Relaxed structures: Cu(111) on AlF3(10−10) (rhombohedral trifluoride structure)

The metal film is strained to fit the substrate, and the learned potential PET-MAD placed it. DFT then relaxed the substrate's upper half and the film's two nearest planes, with the rest of the film rigid.

The substrate's slab alone (12 Al and 36 F atoms), relaxed in r2SCAN+rVV10:
48
Lattice="-1.7228 4.4818 0 -11.6597 -4.4818 0 0 0 28.9816" pbc="T T F"
F -9.545 -3.097 5.5
F -5.054 2.615 5.503
F -7.877 0.176 6.797
F -1.625 1.316 6.797
Al -4.026 -1.445 6.904
F -11.884 -1.04 6.922
F -5.413 -0.468 6.921
Al -11.508 0.614 6.903
F -10.993 -3.19 7.902
F -6.192 1.727 7.905
F -3.051 -0.632 8.058
Al -6.809 -0.006 8.078
F -10.241 0.665 8.059
Al -0.953 2.166 8.077
F -7.124 -1.751 8.369
F -2.355 3.251 8.37
F -8.015 0.495 9.309
F -1.512 0.986 9.309
Al -7.773 -2.988 9.477
F -11.724 -1.414 9.477
Al -1.943 -0.747 9.477
F -5.545 -0.08 9.477
F -9.263 -2.014 9.749
F -4.12 2.014 9.749
F -3.298 -0.234 10.573
F -10.159 0.207 10.574
Al -10.625 -1.525 10.839
Al -4.804 0.74 10.839
F -7.009 -2.167 10.921
F -2.55 3.638 10.921
F -11.042 -3.253 11.028
F -6.271 1.743 11.029
F -11.916 -1.035 11.966
F -5.435 -0.489 11.967
Al -11.584 -4.424 12.291
F -9.495 -1.622 12.252
F -4.03 1.567 12.253
Al -7.46 2.249 12.292
F -8.069 0.512 12.481
F -1.541 0.941 12.481
F -7.135 -1.77 13.45
Al -8.546 -0.824 13.435
Al -2.79 1.614 13.435
F -2.378 3.263 13.448
F -10.879 -3.576 13.551
F -6.369 2.093 13.553
F -9.278 -0.429 14.822
F -3.068 0.842 14.829

The strained film alone (48 Cu atoms), relaxed in r2SCAN+rVV10:
48
Lattice="-1.7228 4.4818 0 -11.6597 -4.4818 0 0 0 28.9816" pbc="T T F"
Cu -8.566 -2.956 16.989
Cu -10.94 -2.582 16.989
Cu -4.68 -1.462 16.989
Cu -7.054 -1.088 16.989
Cu -9.428 -0.715 16.989
Cu -11.802 -0.341 16.989
Cu -0.793 0.032 16.989
Cu -3.167 0.406 16.989
Cu -5.541 0.779 16.989
Cu -7.915 1.153 16.989
Cu -1.654 2.273 16.989
Cu -4.028 2.647 16.989
Cu -11.158 -3.951 19.101
Cu -7.272 -2.457 19.101
Cu -9.646 -2.084 19.101
Cu -12.02 -1.71 19.101
Cu -3.385 -0.963 19.101
Cu -5.759 -0.59 19.101
Cu -8.133 -0.216 19.101
Cu -10.507 0.157 19.101
Cu -1.873 0.904 19.101
Cu -4.247 1.278 19.101
Cu -6.621 1.651 19.101
Cu -2.734 3.145 19.101
Cu -9.862 -3.452 21.213
Cu -5.975 -1.958 21.213
Cu -8.349 -1.585 21.213
Cu -10.723 -1.211 21.213
Cu -2.089 -0.464 21.213
Cu -4.463 -0.091 21.213
Cu -6.837 0.283 21.213
Cu -9.211 0.656 21.213
Cu -0.576 1.403 21.213
Cu -2.95 1.777 21.213
Cu -5.324 2.15 21.213
Cu -1.437 3.644 21.213
Cu -8.566 -2.954 23.269
Cu -10.94 -2.581 23.269
Cu -4.68 -1.46 23.269
Cu -7.054 -1.087 23.269
Cu -9.428 -0.713 23.269
Cu -11.802 -0.34 23.269
Cu -0.793 0.034 23.269
Cu -3.167 0.407 23.269
Cu -5.541 0.781 23.269
Cu -7.915 1.154 23.269
Cu -1.655 2.275 23.269
Cu -4.029 2.648 23.269
